Relaxed structures from a DFT study of Ni at the coincidence interface of Mo(110) with Ti-terminated TiN(111)

They can include metastable forms and reference structures, such as a clean host or a free molecule. Learned potentials proposed many of the starting structures, and made any amorphous part.

A periodic cell (Mo83N39NiTi52), relaxed in r2SCAN with the first 40 atoms held:
175
Lattice="7.2762 2.5725 0 -1.819 12.8626 0 1.4082 1.3979 23.1221" pbc="T T T"
N 3.259 3.461 18.85
N 6.189 3.461 18.849
N 0.016 13.747 18.849
N 1.681 6.017 18.855
N 4.643 6.024 18.851
N 7.595 6.029 18.851
N 3.031 8.578 18.867
N 5.992 8.583 18.862
N 7.358 11.148 18.868
N 1.496 11.155 18.86
N 4.421 11.15 18.865
N 2.935 13.741 18.851
N 5.852 13.734 18.855
Ti 1.846 2.611 20.042
Ti 4.768 2.605 20.049
Ti 3.209 5.189 20.025
Ti 6.176 5.189 20.032
Ti 1.546 7.737 20.031
Ti 4.521 7.745 20.024
Ti 7.502 7.755 20.022
Ti 2.92 10.304 20.05
Ti 5.861 10.306 20.041
Ti -0.001 10.304 20.053
Ti 1.472 12.885 20.053
Ti 4.369 12.88 20.054
Ti 5.852 15.462 20.052
Mo 3.229 3.897 22.427
Mo 5.931 3.897 22.409
Mo 2.426 6.517 22.389
Mo 5.132 6.501 22.402
Mo 7.82 6.482 22.423
Mo 1.534 9.121 22.399
Mo 4.26 9.118 22.399
Mo 6.982 9.105 22.392
Mo 0.562 11.66 22.371
Mo 3.323 11.675 22.378
Mo 6.073 11.687 22.39
Mo -0.437 14.193 22.389
Mo 2.311 14.204 22.375
Mo 5.072 14.217 22.37
Mo 0.965 1.246 1.5
Mo 0.068 3.826 1.53
Mo 2.788 3.824 1.521
Mo 5.513 3.82 1.511
Mo 1.905 6.398 1.513
Mo 4.627 6.399 1.525
Mo 0.989 8.979 1.477
Mo 3.724 8.975 1.486
Mo 6.455 8.973 1.497
Mo 0.062 11.546 1.473
Mo 2.796 11.548 1.47
Mo 5.531 11.551 1.473
Mo 1.875 14.108 1.49
Mo 4.607 14.113 1.479
Mo 1.9 2.537 3.734
Mo 4.624 2.538 3.725
Mo 0.987 5.116 3.731
Mo 3.717 5.113 3.736
Mo 6.449 5.11 3.736
Mo 0.08 7.688 3.718
Mo 2.805 7.688 3.72
Mo 5.532 7.689 3.728
Mo -0.828 10.259 3.709
Mo 1.901 10.259 3.709
Mo 4.629 10.262 3.714
Mo 0.986 12.831 3.715
Mo 3.717 12.831 3.71
Mo 5.533 15.402 3.722
Mo 0.999 8.98 5.946
Mo 3.724 8.977 5.944
Mo 0.096 11.551 5.948
Mo 5.546 11.553 5.949
Mo 1.004 1.255 5.97
Mo 0.085 3.832 5.967
Mo 2.816 3.829 5.968
Mo 5.547 3.829 5.97
Mo 1.9 6.411 5.969
Mo 4.636 6.404 5.962
Mo 6.457 8.982 5.961
Mo 2.823 11.547 5.957
Mo 1.923 14.112 5.974
Mo 4.643 14.119 5.96
Mo 1.921 2.539 8.201
Mo 4.655 2.543 8.198
Mo 0.993 5.115 8.189
Mo 3.724 5.11 8.195
Mo 6.462 5.111 8.202
Mo 0.057 7.722 8.194
Mo 2.809 7.692 8.163
Mo 5.532 7.692 8.182
Mo -0.78 10.281 8.156
Mo 1.931 10.265 8.166
Mo 4.652 10.264 8.175
Mo 1.033 12.839 8.193
Mo 3.792 12.822 8.206
Mo 5.572 15.407 8.197
Mo 1.059 1.267 10.415
Mo 2.803 3.815 10.408
Mo 5.562 3.831 10.414
Mo 1.864 6.386 10.382
Mo 4.583 6.37 10.386
Mo 7.332 6.371 10.398
Mo 6.421 8.931 10.383
Mo 1.018 8.979 10.39
Mo 3.729 9.008 10.399
Mo 0.164 11.546 10.384
Mo 2.903 11.58 10.377
Ni 5.6 11.624 10.357
Mo 1.999 14.124 10.406
Mo 4.744 14.165 10.374
Ti 1.808 2.599 12.727
Ti 4.704 2.594 12.725
Ti 0.331 5.182 12.732
Ti 3.268 5.181 12.727
Ti 6.184 5.177 12.726
Ti 4.654 7.753 12.745
Ti 5.957 10.312 12.686
Ti 1.416 12.879 12.738
Ti 4.326 12.867 12.689
Ti 5.781 15.449 12.72
Ti 1.674 7.744 12.755
Ti 0.028 10.301 12.758
Ti 2.97 10.294 12.774
N 3.251 1.738 13.93
N 1.767 4.333 13.913
N 4.693 4.324 13.919
N 7.611 4.316 13.925
N 0.192 6.909 13.897
N 3.166 6.906 13.912
N 6.111 6.909 13.908
N 1.551 9.458 13.938
N 4.522 9.475 13.905
N 0.001 12.02 13.932
N 2.933 12.026 13.931
N 5.871 12.027 13.886
N 4.351 14.589 13.92
Ti 3.218 3.465 15.126
Ti 6.145 3.461 15.124
Ti 1.693 6.046 15.128
Ti 4.633 6.047 15.128
Ti 7.565 6.043 15.126
Ti 0.116 8.601 15.122
Ti 3.077 8.611 15.137
Ti 6.022 8.62 15.125
Ti 1.502 11.169 15.137
Ti 4.455 11.175 15.115
Ti -0.029 13.742 15.126
Ti 2.906 13.74 15.119
Ti 5.833 13.736 15.113
N 1.788 2.599 16.382
N 4.716 2.597 16.384
N 3.191 5.173 16.379
N 6.132 5.17 16.38
N 1.62 7.742 16.386
N 4.574 7.744 16.384
N 7.523 7.745 16.378
N 0.057 10.31 16.393
N 3.003 10.313 16.394
N 5.944 10.314 16.387
N 1.473 12.885 16.393
N 4.402 12.882 16.39
N 5.822 15.457 16.388
Ti 1.745 4.312 17.647
Ti 4.691 4.314 17.649
Ti 3.119 6.873 17.641
Ti 6.072 6.88 17.64
Ti 1.558 9.436 17.648
Ti 4.499 9.438 17.645
Ti 7.444 9.442 17.639
Ti 2.972 12.016 17.649
Ti 5.901 12.013 17.646
Ti 4.397 14.598 17.65
Ti 7.63 4.316 17.654
Ti 0.044 12.02 17.652
Ti 1.468 14.603 17.655

A periodic cell (Mo83N39NiTi52), relaxed in r2SCAN with the first 40 atoms held:
175
Lattice="7.2762 2.5725 0 -1.819 12.8626 0 1.4082 1.3979 23.1221" pbc="T T T"
N 3.259 3.461 18.85
N 6.189 3.461 18.849
N 0.016 13.747 18.849
N 1.681 6.017 18.855
N 4.643 6.024 18.851
N 7.595 6.029 18.851
N 3.031 8.578 18.867
N 5.992 8.583 18.862
N 7.358 11.148 18.868
N 1.496 11.155 18.86
N 4.421 11.15 18.865
N 2.935 13.741 18.851
N 5.852 13.734 18.855
Ti 1.846 2.611 20.042
Ti 4.768 2.605 20.049
Ti 3.209 5.189 20.025
Ti 6.176 5.189 20.032
Ti 1.546 7.737 20.031
Ti 4.521 7.745 20.024
Ti 7.502 7.755 20.022
Ti 2.92 10.304 20.05
Ti 5.861 10.306 20.041
Ti -0.001 10.304 20.053
Ti 1.472 12.885 20.053
Ti 4.369 12.88 20.054
Ti 5.852 15.462 20.052
Mo 3.229 3.897 22.427
Mo 5.931 3.897 22.409
Mo 2.426 6.517 22.389
Mo 5.132 6.501 22.402
Mo 7.82 6.482 22.423
Mo 1.534 9.121 22.399
Mo 4.26 9.118 22.399
Mo 6.982 9.105 22.392
Mo 0.562 11.66 22.371
Mo 3.323 11.675 22.378
Mo 6.073 11.687 22.39
Mo -0.437 14.193 22.389
Mo 2.311 14.204 22.375
Mo 5.072 14.217 22.37
Mo 0.949 1.241 1.498
Mo 0.051 3.821 1.529
Mo 2.771 3.819 1.522
Mo 5.495 3.817 1.511
Mo 1.888 6.393 1.514
Mo 4.608 6.394 1.525
Mo 0.975 8.97 1.478
Mo 3.709 8.97 1.486
Mo 6.438 8.967 1.498
Mo 0.046 11.54 1.472
Mo 2.781 11.543 1.469
Mo 5.517 11.546 1.474
Mo 1.86 14.104 1.489
Mo 4.589 14.108 1.478
Mo 1.868 2.532 3.732
Mo 4.593 2.532 3.725
Mo 0.956 5.106 3.732
Mo 3.687 5.106 3.736
Mo 6.418 5.104 3.732
Mo 0.052 7.68 3.719
Mo 2.775 7.681 3.725
Mo 5.504 7.681 3.729
Mo -0.857 10.25 3.706
Mo 1.872 10.252 3.709
Mo 4.6 10.251 3.715
Mo 0.956 12.822 3.712
Mo 3.689 12.822 3.707
Mo 5.503 15.395 3.721
Mo 5.503 11.538 5.939
Mo 0.958 1.247 5.963
Mo 0.037 3.829 5.978
Mo 2.771 3.822 5.971
Mo 5.504 3.821 5.969
Mo 1.861 6.393 5.958
Mo 4.591 6.394 5.967
Mo 0.954 8.963 5.95
Mo 3.681 8.962 5.953
Mo 6.409 8.969 5.964
Mo 0.055 11.531 5.959
Mo 2.773 11.532 5.954
Mo 1.872 14.107 5.959
Mo 4.596 14.108 5.953
Mo 1.87 2.532 8.2
Mo 4.601 2.536 8.197
Mo 0.933 5.105 8.202
Mo 3.67 5.105 8.201
Mo 6.411 5.102 8.2
Mo 0.024 7.679 8.17
Mo 2.746 7.668 8.175
Mo 5.447 7.693 8.209
Mo 1.894 10.221 8.191
Mo 4.578 10.245 8.179
Mo -0.857 10.251 8.153
Mo 0.963 12.829 8.175
Mo 3.7 12.824 8.172
Mo 5.514 15.403 8.186
Mo 1.007 1.268 10.41
Mo 2.754 3.822 10.411
Mo 5.524 3.823 10.412
Mo 1.824 6.409 10.399
Mo 4.528 6.353 10.374
Mo 7.277 6.392 10.401
Mo 0.855 8.948 10.389
Ni 3.568 8.925 10.422
Mo 6.329 8.923 10.395
Mo 5.436 11.488 10.393
Mo 0.1 11.555 10.363
Mo 2.779 11.586 10.352
Mo 1.933 14.142 10.402
Mo 4.676 14.144 10.379
Ti 1.808 2.599 12.726
Ti 4.705 2.591 12.727
Ti 0.353 5.18 12.731
Ti 3.278 5.181 12.722
Ti 6.184 5.175 12.722
Ti 4.675 7.75 12.684
Ti 3.04 10.293 12.713
Ti 1.426 12.872 12.733
Ti 4.367 12.866 12.741
Ti 5.787 15.447 12.727
Ti 1.705 7.746 12.768
Ti 0.063 10.295 12.756
Ti 6.04 10.32 12.775
N 3.258 1.734 13.929
N 1.778 4.329 13.916
N 4.7 4.322 13.919
N 7.616 4.315 13.924
N 0.239 6.898 13.92
N 3.19 6.906 13.903
N 6.119 6.91 13.897
N 1.59 9.47 13.918
N 4.557 9.473 13.887
N 0.015 12.02 13.93
N 2.953 12.013 13.919
N 5.903 12.032 13.93
N 4.362 14.592 13.929
Ti 3.225 3.464 15.125
Ti 6.151 3.457 15.123
Ti 1.708 6.045 15.132
Ti 4.642 6.047 15.12
Ti 7.573 6.039 15.126
Ti 0.154 8.609 15.142
Ti 3.101 8.617 15.118
Ti 6.036 8.614 15.118
Ti 1.526 11.167 15.126
Ti 4.467 11.17 15.125
Ti -0.017 13.743 15.124
Ti 2.915 13.74 15.123
Ti 5.854 13.737 15.128
N 1.792 2.599 16.382
N 4.722 2.596 16.386
N 3.203 5.17 16.38
N 6.137 5.171 16.379
N 1.639 7.742 16.388
N 4.584 7.743 16.378
N 7.533 7.742 16.38
N 0.071 10.313 16.398
N 3.014 10.31 16.391
N 5.961 10.312 16.391
N 1.48 12.883 16.392
N 4.41 12.883 16.394
N 5.829 15.459 16.39
Ti 1.75 4.311 17.647
Ti 4.695 4.314 17.649
Ti 3.123 6.875 17.639
Ti 6.075 6.881 17.639
Ti 1.565 9.437 17.646
Ti 4.504 9.437 17.642
Ti 7.448 9.439 17.643
Ti 2.977 12.016 17.649
Ti 5.905 12.012 17.649
Ti 7.632 4.316 17.653
Ti 0.049 12.02 17.652
Ti 1.47 14.602 17.653
Ti 4.399 14.598 17.653

A periodic cell (Mo83N39NiTi52), relaxed in r2SCAN with the first 40 atoms held:
175
Lattice="7.2762 2.5725 0 -1.819 12.8626 0 1.4082 1.3979 23.1221" pbc="T T T"
N 3.259 3.461 18.85
N 6.189 3.461 18.849
N 0.016 13.747 18.849
N 1.681 6.017 18.855
N 4.643 6.024 18.851
N 7.595 6.029 18.851
N 3.031 8.578 18.867
N 5.992 8.583 18.862
N 7.358 11.148 18.868
N 1.496 11.155 18.86
N 4.421 11.15 18.865
N 2.935 13.741 18.851
N 5.852 13.734 18.855
Ti 1.846 2.611 20.042
Ti 4.768 2.605 20.049
Ti 3.209 5.189 20.025
Ti 6.176 5.189 20.032
Ti 1.546 7.737 20.031
Ti 4.521 7.745 20.024
Ti 7.502 7.755 20.022
Ti 2.92 10.304 20.05
Ti 5.861 10.306 20.041
Ti -0.001 10.304 20.053
Ti 1.472 12.885 20.053
Ti 4.369 12.88 20.054
Ti 5.852 15.462 20.052
Mo 3.229 3.897 22.427
Mo 5.931 3.897 22.409
Mo 2.426 6.517 22.389
Mo 5.132 6.501 22.402
Mo 7.82 6.482 22.423
Mo 1.534 9.121 22.399
Mo 4.26 9.118 22.399
Mo 6.982 9.105 22.392
Mo 0.562 11.66 22.371
Mo 3.323 11.675 22.378
Mo 6.073 11.687 22.39
Mo -0.437 14.193 22.389
Mo 2.311 14.204 22.375
Mo 5.072 14.217 22.37
Mo 0.943 1.242 1.498
Mo 0.044 3.82 1.528
Mo 2.764 3.818 1.521
Mo 5.489 3.817 1.508
Mo 1.883 6.393 1.514
Mo 4.604 6.392 1.526
Mo 0.969 8.973 1.477
Mo 3.703 8.969 1.484
Mo 6.432 8.966 1.498
Mo 0.04 11.542 1.472
Mo 2.776 11.544 1.468
Mo 5.51 11.545 1.47
Mo 1.854 14.103 1.488
Mo 4.585 14.109 1.477
Mo 1.858 2.529 3.729
Mo 4.586 2.536 3.717
Mo 0.948 5.106 3.732
Mo 3.679 5.103 3.736
Mo 6.417 5.097 3.743
Mo 0.04 7.684 3.716
Mo 2.766 7.681 3.721
Mo 5.494 7.681 3.725
Mo -0.872 10.25 3.698
Mo 1.862 10.254 3.704
Mo 4.58 10.259 3.718
Mo 0.945 12.825 3.709
Mo 3.678 12.826 3.704
Mo 5.491 15.394 3.72
Mo 0.938 8.972 5.941
Mo 3.668 8.967 5.945
Mo 0.028 11.543 5.937
Mo 5.485 11.545 5.938
Mo 1.86 14.111 5.942
Mo 4.579 14.111 5.946
Mo 0.974 1.227 5.999
Mo 0.024 3.818 5.964
Mo 2.757 3.814 5.966
Mo 5.487 3.814 5.967
Mo 1.846 6.391 5.959
Mo 4.574 6.391 5.962
Mo 6.395 8.966 5.951
Mo 2.729 11.561 5.967
Mo -0.847 10.295 8.141
Mo 1.84 10.262 8.136
Mo 4.559 10.267 8.138
Mo 1.835 2.541 8.191
Mo 4.535 2.49 8.185
Mo 0.912 5.101 8.189
Mo 3.654 5.094 8.195
Mo 6.382 5.08 8.197
Mo 0 7.687 8.158
Mo 2.728 7.676 8.169
Mo 5.458 7.676 8.182
Mo 3.671 12.825 8.151
Ni 0.922 12.883 8.152
Mo 5.48 15.393 8.181
Mo 0.013 11.553 10.348
Mo 2.714 11.585 10.302
Mo 1.012 1.242 10.363
Mo 2.735 3.801 10.405
Mo 5.497 3.818 10.411
Mo 1.761 6.349 10.381
Mo 4.499 6.355 10.391
Mo 7.252 6.363 10.4
Mo 3.577 8.938 10.381
Mo 6.306 8.93 10.381
Mo 0.849 8.963 10.391
Mo 5.424 11.54 10.383
Mo 1.914 14.132 10.389
Mo 4.633 14.148 10.37
Ti 1.81 2.592 12.718
Ti 4.711 2.597 12.732
Ti 0.355 5.174 12.729
Ti 3.279 5.174 12.725
Ti 6.189 5.171 12.723
Ti 1.731 7.743 12.745
Ti 4.691 7.746 12.737
Ti 3.054 10.3 12.737
Ti 1.437 12.88 12.727
Ti 4.381 12.864 12.739
Ti 5.793 15.446 12.717
Ti 0.081 10.29 12.765
Ti 6.034 10.309 12.758
N 3.264 1.735 13.925
N 1.782 4.322 13.914
N 4.703 4.32 13.922
N 7.621 4.311 13.92
N 0.246 6.901 13.911
N 3.194 6.903 13.909
N 6.131 6.901 13.911
N 1.602 9.463 13.92
N 4.558 9.47 13.912
N 0.023 12.02 13.922
N 2.96 12.024 13.917
N 5.912 12.029 13.926
N 4.372 14.592 13.924
Ti 3.229 3.46 15.126
Ti 6.158 3.455 15.122
Ti 1.711 6.043 15.13
Ti 4.647 6.04 15.129
Ti 7.578 6.036 15.125
Ti 0.153 8.606 15.137
Ti 3.1 8.614 15.131
Ti 6.047 8.614 15.133
Ti 1.531 11.172 15.129
Ti 4.477 11.174 15.131
Ti -0.01 13.74 15.12
Ti 2.923 13.739 15.121
Ti 5.862 13.741 15.127
N 1.797 2.596 16.382
N 4.725 2.596 16.386
N 3.204 5.168 16.38
N 6.142 5.169 16.381
N 1.639 7.74 16.388
N 4.589 7.741 16.384
N 7.537 7.74 16.381
N 0.076 10.312 16.396
N 3.018 10.312 16.394
N 5.964 10.312 16.392
N 1.483 12.884 16.391
N 4.414 12.883 16.393
N 5.832 15.457 16.389
Ti 1.75 4.311 17.647
Ti 3.125 6.874 17.64
Ti 6.078 6.878 17.643
Ti 1.567 9.437 17.647
Ti 4.506 9.437 17.644
Ti 7.451 9.44 17.642
Ti 2.978 12.016 17.648
Ti 5.907 12.012 17.648
Ti 4.696 4.313 17.651
Ti 7.634 4.313 17.652
Ti 0.05 12.02 17.652
Ti 1.472 14.602 17.654
Ti 4.4 14.597 17.652

A slab (Mo84N39NiTi52, net moment 7.8 μB), relaxed in r2SCAN with the first 40 atoms held:
176
Lattice="7.2762 2.5725 0 -1.819 12.8626 0 0 0 33.65" pbc="T T F"
N 1.835 0.884 12.577
N 0.319 3.456 12.578
N 3.259 3.461 12.578
N 6.189 3.461 12.577
N 1.681 6.017 12.583
N 4.643 6.024 12.578
N 0.082 8.575 12.595
N 3.031 8.578 12.595
N 5.992 8.583 12.59
N -1.424 11.161 12.583
N 1.496 11.155 12.588
N 4.421 11.15 12.592
N 2.935 13.741 12.579
Ti 1.846 2.611 13.77
Ti 4.768 2.605 13.777
Ti 0.226 5.182 13.75
Ti 3.209 5.189 13.752
Ti 6.176 5.189 13.76
Ti 1.546 7.737 13.759
Ti 4.521 7.745 13.751
Ti -0.001 10.304 13.781
Ti 2.92 10.304 13.777
Ti 5.861 10.306 13.769
Ti -1.424 12.889 13.78
Ti 1.472 12.885 13.781
Ti 4.369 12.88 13.781
Mo 1.382 1.33 16.116
Mo 5.931 3.897 16.137
Mo -0.294 6.532 16.12
Mo 2.426 6.517 16.117
Mo 5.132 6.501 16.129
Mo -1.203 9.114 16.118
Mo 1.534 9.121 16.127
Mo 4.26 9.118 16.127
Mo 0.562 11.66 16.099
Mo 3.323 11.675 16.106
Mo 2.311 14.204 16.103
Mo 5.072 14.217 16.098
Mo 0.544 3.909 16.151
Mo 3.229 3.897 16.155
Ni 1.586 11.194 4.752
Ti 1.795 2.601 6.502
Ti 4.729 2.6 6.501
Ti 0.255 5.175 6.496
Ti 3.192 5.181 6.498
Ti 6.132 5.178 6.494
Ti 1.648 7.758 6.491
Ti 4.584 7.751 6.499
Ti 0.125 10.335 6.491
Ti 3.02 10.335 6.496
Ti 5.979 10.328 6.506
Ti -1.419 12.889 6.493
Ti 1.51 12.87 6.494
Ti 4.439 12.889 6.494
N 0.341 1.743 7.632
N 3.278 1.756 7.639
N 1.743 4.318 7.632
N 4.681 4.318 7.631
N 0.196 6.888 7.63
N 3.135 6.891 7.633
N 6.078 6.891 7.631
N 1.59 9.458 7.646
N 4.54 9.454 7.638
N 0.054 12.032 7.647
N 5.918 12.028 7.638
N 4.397 14.605 7.632
N 2.993 12.032 7.651
Ti 0.291 3.458 8.849
Ti 6.166 3.457 8.849
Ti 1.683 6.032 8.85
Ti 4.627 6.031 8.849
Ti 1.826 0.89 8.857
Ti 3.229 3.461 8.851
Ti 0.13 8.595 8.857
Ti 3.082 8.597 8.857
Ti 6.018 8.599 8.851
Ti -1.407 11.164 8.856
Ti 1.533 11.169 8.87
Ti 4.476 11.162 8.859
Ti 2.938 13.752 8.857
N 1.788 2.602 10.114
N 4.724 2.603 10.116
N 0.243 5.167 10.113
N 3.186 5.172 10.113
N 6.128 5.171 10.111
N 1.625 7.739 10.116
N 4.573 7.737 10.115
N 0.076 10.309 10.125
N 3.017 10.307 10.127
N 5.958 10.307 10.122
N -1.44 12.888 10.115
N 1.49 12.89 10.123
N 4.419 12.884 10.12
Ti 0.354 1.742 11.384
Ti 3.289 1.741 11.387
Ti 1.744 4.31 11.379
Ti 4.69 4.313 11.383
Ti 0.169 6.869 11.376
Ti 3.117 6.873 11.374
Ti 6.071 6.878 11.376
Ti 1.562 9.439 11.38
Ti 4.5 9.439 11.379
Ti 0.05 12.024 11.383
Ti 2.976 12.02 11.381
Ti 5.905 12.017 11.38
Ti 4.4 14.6 11.382
Mo 2.362 2.641 18.341
Mo 5.093 2.641 18.331
Mo 0.579 7.797 18.343
Mo -0.346 10.374 18.319
Mo 2.39 10.373 18.323
Mo 5.124 10.371 18.331
Mo -1.272 12.935 18.322
Mo 1.461 12.94 18.317
Mo 4.195 12.944 18.316
Mo -0.368 2.645 18.351
Mo 1.465 5.224 18.371
Mo 4.184 5.221 18.363
Mo 3.304 7.796 18.357
Mo 6.023 7.797 18.369
Mo 1.462 1.359 20.56
Mo 0.561 3.932 20.572
Mo 3.287 3.93 20.569
Mo 6.012 3.93 20.565
Mo -0.352 6.513 20.569
Mo 2.378 6.511 20.572
Mo 5.108 6.507 20.573
Mo -1.256 9.084 20.556
Mo 1.471 9.085 20.561
Mo 4.197 9.086 20.565
Mo 0.56 11.653 20.552
Mo 3.291 11.654 20.553
Mo 2.373 14.223 20.556
Mo 5.105 14.224 20.553
Mo -0.35 2.649 22.802
Mo 2.379 2.648 22.799
Mo 5.108 2.648 22.796
Mo 1.469 5.223 22.801
Mo 4.198 5.223 22.802
Mo 0.559 7.796 22.798
Mo 3.288 7.796 22.799
Mo 6.017 7.796 22.8
Mo -0.351 10.367 22.791
Mo 2.378 10.368 22.793
Mo 5.106 10.368 22.796
Mo -1.259 12.938 22.794
Mo 1.469 12.938 22.792
Mo 4.197 12.939 22.791
Mo 1.47 1.361 25.035
Mo 0.56 3.934 25.041
Mo 3.29 3.934 25.039
Mo 6.018 3.933 25.037
Mo -0.352 6.51 25.04
Mo 2.377 6.509 25.041
Mo 5.107 6.508 25.041
Mo -1.261 9.083 25.035
Mo 1.467 9.084 25.036
Mo 4.195 9.083 25.038
Mo 0.559 11.654 25.032
Mo 3.287 11.655 25.033
Mo 2.379 14.225 25.034
Mo 5.107 14.226 25.033
Mo -0.346 2.65 27.163
Mo 2.382 2.649 27.163
Mo 5.11 2.649 27.162
Mo 1.47 5.223 27.163
Mo 4.2 5.223 27.163
Mo 0.556 7.796 27.162
Mo 3.286 7.796 27.162
Mo 6.016 7.796 27.163
Mo -0.353 10.368 27.161
Mo 2.375 10.368 27.161
Mo 5.103 10.369 27.162
Mo -1.258 12.939 27.161
Mo 1.469 12.939 27.161
Mo 4.196 12.939 27.16

A slab (Mo84N39NiTi52, net moment 7.9 μB), relaxed in r2SCAN with the first 40 atoms held:
176
Lattice="7.2762 2.5725 0 -1.819 12.8626 0 0 0 33.65" pbc="T T F"
N 1.835 0.884 12.577
N 0.319 3.456 12.578
N 3.259 3.461 12.578
N 6.189 3.461 12.577
N 1.681 6.017 12.583
N 4.643 6.024 12.578
N 0.082 8.575 12.595
N 3.031 8.578 12.595
N 5.992 8.583 12.59
N -1.424 11.161 12.583
N 1.496 11.155 12.588
N 4.421 11.15 12.592
N 2.935 13.741 12.579
Ti 1.846 2.611 13.77
Ti 4.768 2.605 13.777
Ti 0.226 5.182 13.75
Ti 3.209 5.189 13.752
Ti 6.176 5.189 13.76
Ti 1.546 7.737 13.759
Ti 4.521 7.745 13.751
Ti -0.001 10.304 13.781
Ti 2.92 10.304 13.777
Ti 5.861 10.306 13.769
Ti -1.424 12.889 13.78
Ti 1.472 12.885 13.781
Ti 4.369 12.88 13.781
Mo 1.382 1.33 16.116
Mo 5.931 3.897 16.137
Mo -0.294 6.532 16.12
Mo 2.426 6.517 16.117
Mo 5.132 6.501 16.129
Mo -1.203 9.114 16.118
Mo 1.534 9.121 16.127
Mo 4.26 9.118 16.127
Mo 0.562 11.66 16.099
Mo 3.323 11.675 16.106
Mo 2.311 14.204 16.103
Mo 5.072 14.217 16.098
Mo 0.544 3.909 16.151
Mo 3.229 3.897 16.155
Ni 5.887 12.015 4.748
Ti 1.794 2.607 6.495
Ti 4.736 2.601 6.5
Ti 0.251 5.18 6.5
Ti 3.194 5.174 6.493
Ti 6.131 5.178 6.497
Ti 1.64 7.75 6.488
Ti 4.593 7.753 6.498
Ti 0.078 10.308 6.495
Ti 3.043 10.328 6.493
Ti 5.983 10.349 6.501
Ti -1.431 12.889 6.491
Ti 1.511 12.89 6.505
Ti 4.467 12.882 6.504
N 0.342 1.743 7.629
N 3.279 1.744 7.634
N 1.741 4.319 7.631
N 4.681 4.318 7.632
N 0.202 6.886 7.636
N 3.135 6.891 7.625
N 6.077 6.891 7.633
N 1.597 9.456 7.628
N 4.524 9.459 7.633
N 0.053 12.038 7.635
N 2.987 12.027 7.639
N 4.396 14.613 7.641
N 5.93 12.031 7.701
Ti 1.824 0.886 8.85
Ti 0.289 3.461 8.849
Ti 1.685 6.029 8.848
Ti 4.624 6.032 8.849
Ti 3.075 8.596 8.846
Ti 3.229 3.457 8.85
Ti 6.167 3.46 8.85
Ti 0.149 8.59 8.868
Ti 6.017 8.604 8.852
Ti -1.401 11.186 8.87
Ti 1.53 11.165 8.85
Ti 4.46 11.161 8.869
Ti 2.942 13.743 8.855
N 1.789 2.601 10.113
N 4.723 2.6 10.114
N 0.242 5.168 10.112
N 3.187 5.168 10.112
N 6.127 5.173 10.112
N 1.629 7.734 10.12
N 4.572 7.739 10.114
N 0.079 10.311 10.126
N 3.012 10.307 10.123
N 5.958 10.308 10.124
N -1.441 12.894 10.12
N 1.49 12.886 10.117
N 4.42 12.886 10.124
Ti 0.354 1.742 11.384
Ti 3.288 1.742 11.385
Ti 1.745 4.31 11.379
Ti 4.69 4.314 11.382
Ti 0.168 6.867 11.377
Ti 3.117 6.874 11.373
Ti 6.07 6.877 11.376
Ti 1.563 9.442 11.379
Ti 4.501 9.437 11.379
Ti 0.052 12.023 11.383
Ti 2.976 12.021 11.382
Ti 5.905 12.015 11.382
Ti 4.398 14.601 11.386
Mo 2.362 2.642 18.342
Mo 5.093 2.642 18.331
Mo 0.579 7.797 18.343
Mo -0.345 10.374 18.319
Mo 2.39 10.374 18.323
Mo 5.124 10.372 18.331
Mo -1.271 12.936 18.322
Mo 1.461 12.94 18.317
Mo 4.195 12.945 18.316
Mo -0.367 2.645 18.351
Mo 1.465 5.224 18.371
Mo 4.185 5.222 18.363
Mo 3.304 7.797 18.357
Mo 6.024 7.798 18.369
Mo 1.463 1.36 20.56
Mo 0.561 3.932 20.572
Mo 3.287 3.931 20.57
Mo 6.013 3.931 20.565
Mo -0.351 6.514 20.569
Mo 2.379 6.511 20.572
Mo 5.109 6.508 20.573
Mo -1.255 9.084 20.556
Mo 1.471 9.086 20.561
Mo 4.197 9.087 20.565
Mo 0.561 11.653 20.552
Mo 3.292 11.655 20.553
Mo 2.374 14.223 20.556
Mo 5.105 14.225 20.553
Mo 2.38 2.65 22.799
Mo 5.109 2.649 22.796
Mo -0.349 2.65 22.802
Mo 1.47 5.224 22.801
Mo 4.198 5.224 22.802
Mo 0.56 7.797 22.798
Mo 3.289 7.797 22.8
Mo 6.018 7.797 22.8
Mo -0.351 10.368 22.791
Mo 2.378 10.369 22.793
Mo 5.107 10.37 22.796
Mo -1.258 12.939 22.794
Mo 1.469 12.939 22.792
Mo 4.197 12.94 22.791
Mo 1.471 1.363 25.036
Mo 0.561 3.936 25.041
Mo 3.291 3.935 25.039
Mo 6.019 3.935 25.038
Mo -0.351 6.511 25.04
Mo 2.378 6.51 25.041
Mo 5.108 6.509 25.041
Mo -1.261 9.084 25.035
Mo 1.467 9.085 25.037
Mo 4.196 9.085 25.038
Mo 0.56 11.655 25.032
Mo 3.288 11.656 25.033
Mo 2.38 14.226 25.034
Mo 5.108 14.227 25.033
Mo 5.111 2.65 27.162
Mo -0.345 2.651 27.163
Mo 2.383 2.65 27.163
Mo 1.471 5.224 27.163
Mo 4.201 5.224 27.163
Mo 0.557 7.797 27.162
Mo 3.287 7.797 27.163
Mo 6.017 7.797 27.163
Mo -0.352 10.369 27.161
Mo 2.376 10.37 27.161
Mo 5.104 10.37 27.162
Mo -1.257 12.94 27.161
Mo 1.47 12.941 27.161
Mo 4.197 12.941 27.161
